Relaxed structures from a DFT study of an interstitial O2 molecule in amorphous Ga-Zn oxide (Ga:Zn = 5:1)

They can include metastable forms and reference structures, such as a clean host or a free molecule. Learned potentials proposed many of the starting structures, and made any amorphous part.

A periodic cell (Ga60O104Zn12, net moment 2 μB), relaxed in r2SCAN:
176
Lattice="12.803 0 0 0 12.803 0 0 0 12.803" pbc="T T T"
O 7.715 9.302 0.008
O 0.424 2.114 0.079
Zn 11.832 10.661 0.098
Ga 9.564 3.163 0.28
Ga 3.962 7.233 0.337
Ga 2.465 9.991 0.253
O 10.117 1.442 0.412
O 7.688 6.356 0.483
O 5.359 0.245 0.555
O 9.048 11.777 0.619
Ga 2.161 2.206 0.765
O 11.043 4.25 0.781
O 10.503 9.319 0.879
Ga 7.171 12.492 0.943
O 5.554 4.24 0.974
O 0.012 7.354 1.007
Ga 5.865 2.155 1.129
Ga 7.039 7.948 1.106
O 11.939 12.269 1.28
O 2.3 0.383 1.353
O 1.085 10.521 1.392
O 3.892 10.534 1.395
O 8.333 3.614 1.573
Ga 7.115 5.019 1.6
Zn 1.18 5.836 1.578
O 5.243 8.051 1.573
Ga 3.988 12.38 1.562
Ga 8.746 10.153 1.663
O 3.127 6.15 1.789
Ga 10.189 12.724 1.791
O 7.318 1.3 2.018
Ga 11.486 8.135 1.98
O 4.349 2.276 2.157
O 1.914 3.411 2.152
Zn 3.86 4.222 2.172
O 6.982 11.184 2.247
Ga 0.767 12.404 2.197
Ga 10.967 5.033 2.478
O 8.117 8.606 2.512
O 10.342 6.803 2.692
Ga 4.499 9.244 2.811
O 12.72 5.278 2.948
O 9.796 11.107 2.905
Ga 8.648 2.395 2.996
O 0.102 1.166 3.149
Ga 1.245 9.623 3.058
O 9.975 1.067 3.202
O 7.318 5.851 3.16
O 2.767 8.63 3.255
O 4.565 12.635 3.299
O 12.491 8.757 3.415
O 10.115 3.85 3.532
Ga 1.219 2.582 3.649
Ga 3.406 6.671 3.611
Ga 9.023 7.589 3.776
O 1.227 11.402 3.764
Ga 6.129 11.701 3.82
Ga 4.325 1.56 3.852
O 4.343 5.008 3.889
O 4.913 7.68 4.18
O 5.189 10.165 4.291
Ga 11.375 0.918 4.45
Ga 6.342 6.522 4.504
O 2.774 2.221 4.592
Ga 0.323 5.267 4.731
O 1.947 6.194 4.721
Ga 9.783 10.647 4.659
O 8.172 2.726 4.763
O 10.161 8.808 4.822
O 5.413 2.51 4.98
O 6.649 0.041 5.13
O 0.465 3.48 5.084
O 7.872 7.359 5.155
Zn 11.956 8.09 5.248
Ga 9.765 3.571 5.318
O 10.843 12.011 5.329
Ga 1.406 12.276 5.357
Ga 4.759 4.197 5.501
O 8.179 10.588 5.577
O 0.053 0.7 5.664
O 10.909 2.201 5.748
O 3.024 0.097 5.839
O 11.97 6.165 5.811
Ga 4.635 9.127 5.821
Ga 6.973 1.842 5.87
O 5.836 5.598 6.028
O 0.901 8.484 6.168
Ga 2.119 7.086 6.317
Zn 8.09 8.794 6.375
Ga 3.028 2.013 6.519
O 3.846 7.565 6.548
O 3.275 10.267 6.541
Ga 12.616 2.427 6.622
O 9.621 4.832 6.588
Ga 7.36 11.884 6.652
O 3.546 3.826 6.826
O 0.647 11.333 6.797
Ga 11.752 12.16 6.933
O 6.075 8.681 7.028
O 8.065 0.754 7.066
Ga 1.607 9.837 7.192
Ga 3.941 12.09 7.202
O 6.605 3.122 7.288
O 5.596 11.34 7.267
Ga 11.245 5.38 7.445
Ga 5.525 6.811 7.442
O 1.468 1.872 7.505
O 4.378 1.228 7.6
O 12.274 3.833 7.809
Zn 8.035 4.453 7.759
O 1.699 6.215 7.855
O 9.149 8.562 8.063
O 12.03 0.725 8.237
O 7.213 6.185 8.199
O 7.806 11.022 8.328
O 10.861 11.138 8.279
Zn 3.136 4.883 8.408
Ga 5.503 2.343 8.549
O 11.786 7.051 8.478
Ga 6.17 10.132 8.614
O 2.801 11.974 8.724
Ga 1.228 0.409 8.763
Ga 8.369 1.23 8.816
O 9.021 2.926 8.787
Ga 9.369 10.235 8.841
O 4.499 6.243 8.887
Ga 0.738 7.342 8.905
O 1.147 9.193 8.891
O 3.821 8.988 8.959
Ga 7.965 7.56 9.068
O 10.228 5.253 9.164
Zn 0.432 3.208 9.401
O 6.65 1.226 9.508
Ga 11.31 12.415 9.649
O 6.607 8.628 9.651
O 0.339 11.895 9.779
O 9.503 0.271 9.899
O 4.556 3.235 9.888
O 2.063 4.177 9.894
Ga 10.105 3.642 10.036
Ga 10.679 6.815 9.969
O 3.466 8.498 10.006
O 1.475 1.602 10.147
O 5.378 10.834 10.225
Ga 1.067 10.365 10.345
Ga 3.798 11.749 10.307
Ga 3.107 2.261 10.566
Ga 5.146 6.505 10.563
O 8.893 7.17 10.612
O 1.103 6.894 10.666
O 9.332 10.269 10.696
O 4.193 0.64 10.824
O 11.763 3.279 10.788
O 6.29 5.136 10.967
Ga 6.018 0.814 11.207
Ga 2.062 5.382 11.241
Zn 6.297 9.467 11.416
O 2.581 10.847 11.378
O 9.076 3.965 11.537
Zn 8.055 5.612 11.525
O 11.256 7.546 11.49
Ga 9.149 12.008 11.457
O 11.143 12.126 11.539
O 0.192 9.622 11.747
Ga 5.126 3.928 11.787
O 3.8 5.691 11.797
O 5.27 7.814 11.843
O 7.354 12.51 11.843
Zn 9.571 8.7 11.905
O 6.211 2.416 12.126
Ga 0.233 7.793 12.061
O 3.323 2.919 12.307
Zn 11.88 0.844 12.501
Ga 12.44 3.728 12.473
O 0.947 4.971 12.619
O 2.453 8.211 12.767

A periodic cell (Ga60O104Zn12, net moment 2 μB), relaxed in HSE06:
176
Lattice="12.803 0 0 0 12.803 0 0 0 12.803" pbc="T T T"
O 7.719 9.288 0.011
O 0.424 2.114 0.074
Zn 11.818 10.671 0.092
Ga 9.566 3.17 0.288
Ga 3.969 7.237 0.332
Ga 2.468 9.993 0.263
O 10.113 1.45 0.418
O 7.673 6.344 0.486
O 5.362 0.233 0.573
O 9.049 11.778 0.619
Ga 2.155 2.194 0.762
O 11.048 4.247 0.788
O 10.506 9.323 0.884
Ga 7.173 12.488 0.949
O 5.551 4.221 0.968
O 12.794 7.354 0.978
Ga 5.866 2.135 1.133
Ga 7.05 7.939 1.117
O 11.941 12.274 1.283
O 2.304 0.38 1.36
O 1.093 10.526 1.401
O 3.888 10.537 1.407
O 8.332 3.607 1.577
Ga 7.105 5.003 1.596
Zn 1.181 5.864 1.561
O 5.252 8.071 1.552
Ga 3.99 12.377 1.578
Ga 8.753 10.155 1.661
O 3.132 6.155 1.79
Ga 10.189 12.724 1.791
O 7.328 1.296 2.013
Ga 11.492 8.141 1.975
O 4.368 2.265 2.172
O 1.926 3.384 2.154
Zn 3.859 4.211 2.17
Ga 0.77 12.398 2.2
O 6.99 11.187 2.255
Ga 10.975 5.039 2.48
O 8.134 8.605 2.508
O 10.354 6.812 2.695
Ga 4.498 9.227 2.816
O 12.727 5.285 2.941
O 9.79 11.116 2.906
Ga 8.653 2.389 2.995
Ga 1.254 9.63 3.061
O 9.992 1.075 3.195
O 0.115 1.156 3.161
O 7.281 5.825 3.154
O 2.769 8.634 3.262
O 4.568 12.631 3.312
O 12.509 8.748 3.402
O 10.111 3.866 3.531
Ga 3.412 6.657 3.613
Ga 1.238 2.567 3.652
Ga 9.055 7.622 3.781
O 1.225 11.403 3.77
Ga 6.125 11.692 3.824
Ga 4.338 1.557 3.861
O 4.299 4.981 3.899
O 4.921 7.661 4.148
O 5.189 10.151 4.295
Ga 11.382 0.922 4.451
Ga 6.356 6.532 4.502
O 2.782 2.194 4.601
Ga 0.335 5.269 4.72
O 1.942 6.214 4.721
Ga 9.787 10.665 4.66
O 8.186 2.711 4.762
O 10.18 8.831 4.81
O 5.42 2.508 4.989
O 6.653 0.035 5.128
O 0.486 3.484 5.07
O 7.892 7.361 5.136
Zn 11.97 8.09 5.243
Ga 9.77 3.571 5.31
O 10.845 12.023 5.333
Ga 1.403 12.281 5.36
Ga 4.759 4.194 5.5
O 8.193 10.596 5.585
O 0.054 0.702 5.668
O 10.93 2.217 5.733
O 11.978 6.158 5.8
Ga 4.635 9.145 5.839
O 3.018 0.085 5.855
Ga 6.979 1.843 5.871
O 5.83 5.603 6.013
O 0.903 8.496 6.178
Ga 2.122 7.107 6.309
Zn 8.073 8.799 6.369
Ga 3.033 2.005 6.527
O 3.854 7.568 6.518
Ga 12.635 2.439 6.605
O 9.632 4.818 6.59
O 3.275 10.265 6.571
Ga 7.36 11.889 6.648
O 3.555 3.816 6.829
O 0.64 11.334 6.79
Ga 11.754 12.167 6.936
O 6.077 8.674 7.017
O 8.057 0.757 7.069
Ga 1.599 9.849 7.201
Ga 3.937 12.089 7.216
O 6.61 3.114 7.294
O 5.595 11.339 7.272
Ga 11.255 5.373 7.436
Ga 5.523 6.813 7.43
O 1.468 1.864 7.499
O 4.381 1.224 7.602
O 12.293 3.837 7.795
Zn 8.038 4.453 7.761
O 1.704 6.249 7.851
O 9.14 8.573 8.06
O 12.033 0.717 8.244
O 7.208 6.192 8.192
O 7.811 11.039 8.323
O 10.858 11.143 8.277
Zn 3.118 4.894 8.393
Ga 5.504 2.338 8.549
O 11.778 7.053 8.465
Ga 6.18 10.17 8.636
O 2.798 11.985 8.736
Ga 1.221 0.413 8.766
Ga 8.367 1.234 8.817
O 9.015 2.929 8.812
Ga 9.366 10.242 8.834
O 4.502 6.243 8.877
Ga 0.723 7.354 8.9
O 1.136 9.203 8.897
O 3.801 8.956 8.978
Ga 7.948 7.573 9.054
O 10.256 5.241 9.163
Zn 0.433 3.215 9.404
O 6.651 1.225 9.51
O 6.621 8.664 9.639
Ga 11.305 12.411 9.647
O 0.336 11.899 9.784
O 9.499 0.268 9.895
O 4.556 3.215 9.895
O 2.058 4.196 9.89
Ga 10.659 6.822 9.943
Ga 10.106 3.647 10.048
O 3.441 8.497 10.014
O 1.486 1.611 10.137
O 5.361 10.832 10.235
Ga 3.786 11.748 10.319
Ga 1.059 10.373 10.354
Ga 3.115 2.247 10.572
Ga 5.12 6.463 10.567
O 8.877 7.157 10.586
O 1.076 6.9 10.664
O 9.33 10.279 10.687
O 4.2 0.63 10.836
O 11.763 3.283 10.794
O 6.273 5.112 10.974
Ga 6.025 0.807 11.204
Ga 2.046 5.393 11.237
Zn 6.284 9.437 11.419
O 2.572 10.847 11.386
O 9.086 3.976 11.549
Zn 8.037 5.61 11.523
O 11.227 7.571 11.455
Ga 9.144 12.01 11.452
O 11.135 12.133 11.535
Ga 5.122 3.901 11.796
O 3.779 5.689 11.796
O 5.27 7.784 11.825
O 0.186 9.627 11.751
Zn 9.552 8.705 11.892
O 7.355 12.51 11.852
Ga 0.189 7.801 12.039
O 6.207 2.397 12.134
O 3.325 2.902 12.31
Zn 11.867 0.849 12.512
Ga 12.44 3.728 12.477
O 0.945 4.968 12.616
O 2.468 8.22 12.779

A periodic cell (Ga60O104Zn12, charge -1, net moment 1 μB), relaxed in r2SCAN:
176
Lattice="12.803 0 0 0 12.803 0 0 0 12.803" pbc="T T T"
O 0.403 2.093 0.061
O 2.488 8.167 0.071
O 7.708 9.336 0.054
Zn 11.845 10.622 0.057
Ga 2.434 9.955 0.218
Ga 9.569 3.14 0.264
O 10.127 1.419 0.405
Ga 3.999 7.209 0.4
O 5.37 0.275 0.541
O 7.715 6.34 0.606
O 9.047 11.77 0.625
Ga 2.14 2.179 0.753
O 11.036 4.244 0.759
O 10.505 9.293 0.83
O 12.654 7.269 0.851
O 5.577 4.28 1.026
Ga 7.181 12.541 0.972
Ga 5.858 2.228 1.109
Ga 6.97 7.945 1.057
O 11.967 12.232 1.254
O 2.308 0.357 1.359
O 1.121 10.497 1.441
O 3.9 10.529 1.375
Zn 1.161 5.921 1.533
O 8.372 3.616 1.587
Ga 4.016 12.38 1.553
Ga 7.137 5.015 1.713
O 5.234 7.978 1.728
Ga 8.718 10.135 1.659
O 3.106 6.118 1.822
Ga 10.219 12.672 1.786
Ga 11.453 8.105 1.948
O 7.308 1.343 2.02
O 4.363 2.263 2.166
O 1.907 3.338 2.172
Zn 3.823 4.192 2.172
Ga 0.79 12.341 2.204
O 7.018 11.215 2.267
Ga 10.954 5.015 2.463
O 8.099 8.58 2.509
O 10.326 6.784 2.708
Ga 4.47 9.294 2.784
O 12.718 5.277 2.889
O 9.857 11.043 2.872
Ga 8.682 2.367 2.992
Ga 1.258 9.578 3.085
O 9.991 1.006 3.202
O 0.115 1.088 3.168
O 7.422 5.758 3.313
O 2.793 8.613 3.321
O 4.62 12.602 3.289
O 12.522 8.65 3.366
O 10.164 3.787 3.525
Ga 3.432 6.637 3.631
Ga 1.253 2.489 3.662
Ga 4.384 1.524 3.849
Ga 9.002 7.583 3.792
O 1.216 11.342 3.799
O 4.366 4.975 3.876
Ga 6.183 11.642 3.877
O 4.92 7.625 4.278
O 5.19 10.123 4.288
Ga 11.39 0.845 4.465
O 2.821 2.17 4.599
Ga 6.377 6.502 4.565
Ga 9.768 10.618 4.63
Ga 0.333 5.194 4.661
O 1.956 6.113 4.698
O 8.228 2.626 4.782
O 10.177 8.8 4.829
O 5.466 2.499 4.96
O 0.473 3.412 5.064
O 6.527 0.02 5.232
O 7.868 7.426 5.211
Zn 11.971 8.032 5.23
Ga 9.807 3.512 5.311
O 8.041 10.66 5.33
O 10.825 11.951 5.358
Ga 1.423 12.186 5.4
Ga 4.757 4.153 5.478
O 0.063 0.613 5.687
O 11.99 6.097 5.738
O 10.934 2.133 5.757
Ga 4.539 8.99 5.753
O 3.027 0.05 5.86
Ga 6.992 1.783 5.891
O 5.856 5.521 6.04
O 0.924 8.411 6.15
Ga 2.074 6.957 6.324
Zn 7.83 8.958 6.314
Ga 3.049 1.964 6.526
O 9.67 4.798 6.546
O 3.282 10.232 6.469
Ga 12.636 2.368 6.628
O 3.78 7.474 6.578
Ga 7.31 11.8 6.69
O 3.575 3.772 6.828
O 0.655 11.222 6.815
Ga 11.774 12.071 6.948
O 5.975 8.591 6.999
O 8.075 0.627 7.134
Ga 1.667 9.735 7.203
Ga 3.961 12.046 7.205
O 6.683 3.055 7.298
Ga 11.297 5.353 7.416
Ga 5.502 6.721 7.437
O 5.608 11.314 7.42
O 1.484 1.823 7.51
O 4.422 1.197 7.585
Zn 8.09 4.448 7.723
O 12.275 3.777 7.809
O 1.733 6.079 7.872
O 7.822 10.373 7.972
O 7.273 6.178 8.109
O 12.052 0.639 8.245
O 11.936 6.975 8.336
O 10.838 11.063 8.3
Ga 5.524 2.327 8.543
Zn 3.212 4.805 8.46
O 9.47 8.282 8.544
Ga 5.926 9.845 8.605
O 2.842 11.955 8.739
Ga 1.254 0.368 8.796
Ga 8.418 1.282 8.829
O 9.108 2.958 8.772
O 4.567 6.134 8.891
Ga 0.832 7.257 8.921
O 1.186 9.118 8.897
Ga 9.389 10.108 8.9
O 3.959 9.239 8.967
O 10.193 5.383 9.108
Ga 7.952 7.394 9.22
Zn 0.458 3.216 9.411
O 6.702 1.275 9.533
Ga 11.326 12.345 9.649
Ga 10.595 7.119 9.651
O 6.495 8.382 9.726
O 0.372 11.825 9.794
O 9.512 0.231 9.869
O 4.562 3.241 9.861
O 2.088 4.154 9.947
O 3.715 8.379 9.943
Ga 10.125 3.794 10.025
O 1.489 1.589 10.153
Ga 1.211 10.321 10.316
O 5.571 10.87 10.258
Ga 3.922 11.699 10.284
Ga 5.176 6.833 10.502
Ga 3.126 2.256 10.586
O 1.089 6.844 10.7
O 9.147 10.317 10.712
O 4.232 0.629 10.783
O 11.776 3.377 10.769
O 8.851 7.098 10.801
O 6.268 5.33 10.943
O 11.274 7.935 11.118
Ga 6.028 0.89 11.223
Ga 2.101 5.376 11.288
O 2.7 10.826 11.366
O 9.047 3.927 11.524
Zn 6.326 9.524 11.455
Ga 9.134 12.05 11.47
O 11.136 12.075 11.531
Zn 8.021 5.569 11.648
Ga 5.144 4.088 11.724
O 3.835 5.74 11.806
O 0.41 9.661 11.836
Ga 0.124 7.825 11.948
Zn 9.519 8.701 11.875
O 7.4 12.66 11.888
O 6.165 2.522 12.106
O 5.408 7.846 12.068
O 3.314 2.902 12.323
Zn 11.884 0.805 12.498
Ga 12.451 3.731 12.469
O 1.006 4.909 12.661

A periodic cell (Ga60O104Zn12, charge -1, net moment 1 μB), relaxed in HSE06:
176
Lattice="12.803 0 0 0 12.803 0 0 0 12.803" pbc="T T T"
Zn 11.834 10.633 0.05
O 0.399 2.102 0.056
O 2.494 8.178 0.084
O 7.705 9.323 0.062
Ga 2.445 9.961 0.226
Ga 9.57 3.149 0.273
O 10.123 1.429 0.412
Ga 3.998 7.211 0.395
O 5.372 0.271 0.554
O 7.693 6.335 0.612
O 9.049 11.775 0.625
Ga 2.13 2.177 0.749
O 11.039 4.244 0.769
O 12.651 7.273 0.842
O 10.508 9.296 0.836
O 5.572 4.262 1.016
Ga 7.182 12.544 0.974
Ga 5.855 2.216 1.107
Ga 6.992 7.944 1.091
O 11.967 12.237 1.257
O 2.308 0.36 1.361
O 1.131 10.506 1.439
O 3.899 10.54 1.382
Zn 1.163 5.929 1.526
O 8.369 3.61 1.591
Ga 4.014 12.387 1.561
Ga 7.125 4.999 1.707
O 5.243 8.001 1.707
Ga 8.724 10.143 1.655
O 3.114 6.128 1.825
Ga 10.22 12.676 1.787
Ga 11.462 8.109 1.944
O 7.312 1.344 2.012
O 4.374 2.259 2.174
O 1.916 3.323 2.173
Zn 3.827 4.189 2.174
Ga 0.791 12.343 2.203
O 7.023 11.225 2.272
Ga 10.959 5.021 2.469
O 8.122 8.588 2.516
O 10.336 6.792 2.711
Ga 4.468 9.29 2.781
O 12.721 5.281 2.891
O 9.848 11.056 2.875
Ga 8.683 2.363 2.992
Ga 1.265 9.588 3.079
O 10.006 1.016 3.196
O 0.124 1.085 3.176
O 7.376 5.728 3.307
O 2.796 8.624 3.322
O 4.613 12.608 3.297
O 12.534 8.655 3.355
O 10.152 3.802 3.524
Ga 3.436 6.631 3.635
Ga 1.264 2.483 3.664
Ga 9.041 7.62 3.804
O 1.214 11.348 3.796
Ga 4.387 1.531 3.854
O 4.328 4.958 3.892
Ga 6.166 11.649 3.868
O 4.926 7.62 4.261
O 5.196 10.117 4.281
Ga 11.398 0.851 4.465
O 2.822 2.151 4.607
Ga 6.386 6.508 4.563
Ga 9.778 10.634 4.633
Ga 0.342 5.2 4.659
O 1.949 6.137 4.699
O 8.238 2.611 4.783
O 10.199 8.819 4.823
O 5.47 2.493 4.968
O 0.49 3.42 5.055
O 6.549 0.006 5.224
O 7.886 7.424 5.192
Zn 11.991 8.033 5.226
Ga 9.809 3.51 5.305
O 8.076 10.652 5.369
O 10.836 11.962 5.358
Ga 1.419 12.19 5.397
Ga 4.764 4.149 5.483
O 0.067 0.618 5.688
O 10.954 2.148 5.742
O 11.994 6.095 5.736
Ga 4.542 8.995 5.75
O 3.021 0.04 5.87
Ga 6.998 1.774 5.891
O 5.852 5.528 6.031
O 0.929 8.419 6.163
Ga 2.082 6.975 6.323
Zn 7.824 8.951 6.311
Ga 3.051 1.956 6.532
O 3.281 10.227 6.47
Ga 12.652 2.38 6.614
O 9.68 4.782 6.55
O 3.792 7.472 6.554
Ga 7.31 11.794 6.697
O 3.586 3.76 6.831
O 0.652 11.223 6.807
O 5.978 8.59 6.992
Ga 11.777 12.073 6.951
O 8.062 0.623 7.142
Ga 1.666 9.746 7.208
Ga 3.958 12.04 7.21
O 6.687 3.044 7.3
Ga 11.303 5.348 7.414
Ga 5.506 6.723 7.432
O 5.604 11.309 7.416
O 1.482 1.812 7.504
O 4.423 1.189 7.584
Zn 8.094 4.444 7.726
O 12.29 3.78 7.799
O 1.74 6.108 7.871
O 7.811 10.382 7.997
O 7.275 6.181 8.104
O 12.054 0.628 8.25
O 11.933 6.97 8.339
O 10.83 11.065 8.298
Ga 5.522 2.319 8.54
Zn 3.201 4.812 8.451
O 9.463 8.288 8.548
Ga 5.929 9.851 8.611
O 2.842 11.959 8.744
Ga 1.249 0.366 8.797
Ga 8.414 1.282 8.832
O 9.1 2.956 8.797
O 4.571 6.131 8.881
Ga 0.825 7.267 8.921
O 1.184 9.126 8.899
Ga 9.383 10.112 8.903
O 3.96 9.235 8.953
O 10.203 5.378 9.107
Ga 7.943 7.399 9.214
Zn 0.457 3.221 9.416
O 6.7 1.275 9.533
Ga 10.585 7.116 9.641
Ga 11.32 12.339 9.646
O 6.488 8.379 9.716
O 0.369 11.822 9.792
O 9.505 0.223 9.865
O 4.558 3.219 9.865
O 2.083 4.168 9.941
O 3.712 8.387 9.906
Ga 10.121 3.801 10.036
O 1.5 1.592 10.141
Ga 1.198 10.32 10.323
O 5.557 10.855 10.264
Ga 3.916 11.687 10.288
Ga 5.163 6.807 10.499
Ga 3.136 2.232 10.591
O 1.083 6.854 10.699
O 9.161 10.319 10.715
O 4.238 0.61 10.793
O 11.773 3.387 10.774
O 8.841 7.092 10.788
O 6.254 5.314 10.947
O 11.257 7.914 11.118
Ga 6.033 0.886 11.219
Ga 2.092 5.381 11.281
O 2.688 10.82 11.367
O 9.057 3.942 11.539
Zn 6.307 9.493 11.459
Ga 9.131 12.05 11.466
O 11.132 12.089 11.526
Zn 8.007 5.575 11.649
Ga 5.134 4.074 11.725
O 3.823 5.731 11.805
O 0.387 9.656 11.829
Ga 0.104 7.825 11.939
Zn 9.51 8.696 11.871
O 7.4 12.658 11.893
O 5.379 7.832 12.043
O 6.153 2.509 12.106
O 3.308 2.886 12.321
Zn 11.871 0.815 12.51
Ga 12.448 3.739 12.471
O 1 4.915 12.654

A periodic cell (Ga60O104Zn12, charge -2), relaxed in r2SCAN:
176
Lattice="12.803 0 0 0 12.803 0 0 0 12.803" pbc="T T T"
O 7.689 9.29 0.021
O 0.403 2.081 0.065
O 2.459 8.216 0.086
Zn 11.895 10.609 0.064
Ga 9.55 3.125 0.277
Ga 2.397 10.006 0.28
O 10.142 1.415 0.404
Ga 3.955 7.232 0.359
O 5.369 0.206 0.555
O 7.639 6.304 0.582
O 9.077 11.749 0.596
Ga 2.135 2.138 0.771
O 11.015 4.233 0.767
O 12.64 7.25 0.848
O 10.503 9.277 0.821
O 5.55 4.213 1.02
Ga 7.189 12.487 0.951
Ga 5.85 2.131 1.127
Ga 7.027 7.935 1.112
O 11.978 12.241 1.243
O 2.314 0.354 1.455
Zn 1.149 5.909 1.529
O 1.032 10.451 1.487
O 3.861 10.509 1.457
O 8.354 3.597 1.605
O 5.247 8.003 1.619
Ga 8.761 10.132 1.638
Ga 4.021 12.348 1.608
Ga 7.094 4.977 1.711
O 3.096 6.112 1.794
Ga 10.231 12.677 1.765
Ga 11.449 8.092 1.947
O 7.336 1.29 2.008
O 4.373 2.218 2.2
O 1.906 3.321 2.171
Zn 3.815 4.151 2.183
O 7.068 11.173 2.247
Ga 0.781 12.315 2.233
Ga 10.932 5.003 2.473
O 8.142 8.578 2.511
O 10.312 6.778 2.732
Ga 4.477 9.254 2.776
O 12.7 5.25 2.88
O 9.905 11.036 2.853
Ga 8.678 2.332 3
Ga 1.238 9.552 3.132
O 9.997 0.981 3.209
O 0.105 1.077 3.179
O 7.376 5.75 3.3
O 2.779 8.583 3.319
O 4.703 12.572 3.311
O 12.498 8.616 3.388
O 10.152 3.769 3.536
Ga 3.395 6.625 3.609
Ga 1.26 2.468 3.67
Ga 9.023 7.614 3.836
O 1.222 11.321 3.825
Ga 4.407 1.472 3.897
O 4.339 4.975 3.865
Ga 6.309 11.576 3.921
O 4.907 7.619 4.192
O 5.224 10.091 4.253
Ga 11.405 0.804 4.478
O 2.842 2.202 4.596
Ga 6.351 6.512 4.556
Ga 9.722 10.645 4.613
Ga 0.299 5.173 4.658
O 1.918 6.095 4.671
O 8.218 2.597 4.786
O 10.152 8.832 4.866
O 5.467 2.533 4.963
O 0.46 3.392 5.066
O 7.907 10.738 5.112
O 7.819 7.477 5.202
O 6.456 0.052 5.273
Ga 9.795 3.47 5.321
Zn 11.97 8.052 5.266
O 10.807 11.929 5.384
Ga 1.496 12.111 5.447
Ga 4.735 4.173 5.472
O 0.088 0.557 5.694
O 11.961 6.09 5.734
Ga 4.479 9.017 5.683
O 10.938 2.1 5.758
O 3.061 0.101 5.861
Ga 6.964 1.803 5.921
O 5.808 5.562 6.043
O 0.933 8.451 6.128
Ga 2.022 6.97 6.284
Zn 7.731 9.034 6.278
O 3.228 10.295 6.279
Ga 3.036 2.001 6.528
O 9.633 4.779 6.534
O 3.743 7.462 6.484
Ga 12.633 2.327 6.637
Ga 7.301 11.821 6.679
O 3.547 3.815 6.822
O 0.714 11.192 6.858
Ga 11.831 12.021 6.949
O 5.87 8.639 6.985
O 8.068 0.649 7.128
Ga 4.003 12.144 7.24
O 6.677 3.098 7.322
Ga 1.775 9.704 7.287
Ga 11.254 5.314 7.408
Ga 5.413 6.775 7.438
O 1.481 1.848 7.518
O 5.617 11.325 7.461
O 4.458 1.263 7.556
O 8.022 10.395 7.706
O 12.227 3.744 7.809
Zn 8.082 4.484 7.771
O 1.668 6.09 7.828
O 7.157 6.189 8.159
O 12.083 0.609 8.252
O 10.916 11.016 8.303
Zn 3.129 4.836 8.431
O 11.854 6.877 8.359
O 9.445 8.256 8.541
Ga 5.542 2.349 8.577
Ga 5.519 9.831 8.63
O 3.616 9.349 8.693
O 2.861 12.063 8.726
Ga 1.262 0.342 8.803
Ga 8.43 1.245 8.835
O 9.102 2.922 8.778
O 0.919 9.093 8.837
Ga 9.422 10.098 8.828
O 4.415 6.269 8.916
Ga 0.749 7.253 8.89
O 10.06 5.338 9.1
Ga 7.854 7.491 9.173
Zn 0.441 3.192 9.4
O 6.711 1.265 9.539
O 6.417 8.505 9.628
Ga 10.492 7.06 9.652
Ga 11.389 12.278 9.653
O 9.534 0.178 9.841
O 0.424 11.775 9.802
O 4.527 3.212 9.885
O 2.046 4.17 9.912
Ga 10.102 3.76 10.036
O 3.176 9.706 10.05
O 1.461 1.591 10.155
Ga 1.306 10.257 10.32
O 5.515 10.902 10.285
Ga 3.778 11.594 10.418
Ga 3.13 2.156 10.589
Ga 5.117 6.583 10.561
O 1.084 6.856 10.676
O 9.156 10.285 10.652
O 4.22 0.581 10.764
O 11.76 3.374 10.775
O 8.711 7.112 10.768
O 6.23 5.161 10.966
Ga 6.008 0.787 11.198
O 11.184 7.779 11.166
Ga 2.052 5.365 11.262
Zn 6.288 9.488 11.401
Ga 9.145 12.004 11.434
O 9.027 3.91 11.539
O 11.146 12.052 11.527
Zn 7.989 5.547 11.617
O 2.48 11.25 11.74
Ga 5.087 3.943 11.789
O 3.788 5.679 11.818
Zn 9.483 8.684 11.845
O 0.356 9.607 11.777
Ga 0.072 7.795 11.927
O 5.238 7.84 11.88
O 7.405 12.597 11.87
O 6.157 2.413 12.123
O 3.312 2.851 12.324
Zn 11.902 0.781 12.475
Ga 12.433 3.712 12.479
O 0.979 4.902 12.652
